Orthorhombic CaZrNb2B8 from first principles

CaZrNb2B8 was modelled from CaNbB4 (P6/mmm; itself a constructed crystal) by replacing 50% of the Ca by Ba in an ordered pattern, then replacing Ba by Zr.

Method
r2SCAN: meta-GGA DFT, gave the structure
PBEsol: plane-wave DFT, relaxed for itself
PET-OMat-S: machine-learned potential, relaxed for itself

Computing times, on virtual CPUs of a shared AMD EPYC server
Method | k-points | One run
r2SCAN | 10×10×10 | 93 s on 1 CPU
PBEsol | 10×10×10 | 62 s on 1 CPU
r2SCAN+SOC | 10×10×10 | 1.7 min on 2 CPUs
HSE06 | 10×10×10 | 42 s on 12 CPUs
HSEsol | 10×10×10 | 60 s on 12 CPUs
PET-OMat-S | n/a | under 1 s on 1 CPU
One run is the wall time to compute the 12-atom cell from scratch, at fixed geometry with those k-points, plus any analysis of its bands, orbitals and charges, which differs between methods.

The density of states is a broadened average over interpolated bands, and can be 20% or more from the value at the Fermi level itself.

Structure
The crystal is orthorhombic (Immm). Its primitive cell in POSCAR format:
CaZrNb2B8
1.0
1.5569 2.6967 0
4.6894 -2.7074 0
-3.1232 0.0054 -7.1099
B Zr Ca Nb
8 1 1 2
Direct
0.3684 0.7027 0.7367
0.8668 0.1982 0.7337
0.1332 0.8018 0.2663
0.6316 0.2973 0.2633
0.3684 0.034 0.7367
0.8668 0.5354 0.7337
0.1332 0.4646 0.2663
0.6316 0.966 0.2633
0 0 0
0.5 0.5 0
0.7502 0.7502 0.5004
0.2498 0.2498 0.4996

Properties
Formation energy (eV/atom): r2SCAN gives −0.758, PBEsol gives −0.772, PET-OMat-S gives −0.660
Volume per atom (Å³): r2SCAN gives 9.99, PBEsol gives 9.80, PET-OMat-S gives 10.06
Bulk modulus (GPa): PBEsol gives 238, PET-OMat-S gives 219
Density of states within 0.4 eV of E_F (states/eV per atom): r2SCAN gives 0.15, PBEsol gives 0.16
Shear modulus (GPa): PBEsol gives 229, PET-OMat-S gives 203
Debye temperature from elasticity (K): PBEsol gives 968, PET-OMat-S gives 916

It has no band gap in r2SCAN, and the states at the Fermi level are mainly Nb d and B p. It has none in HSE06 or HSEsol either.

Stability
At 0 K, r2SCAN finds no imaginary vibration at the zone centre.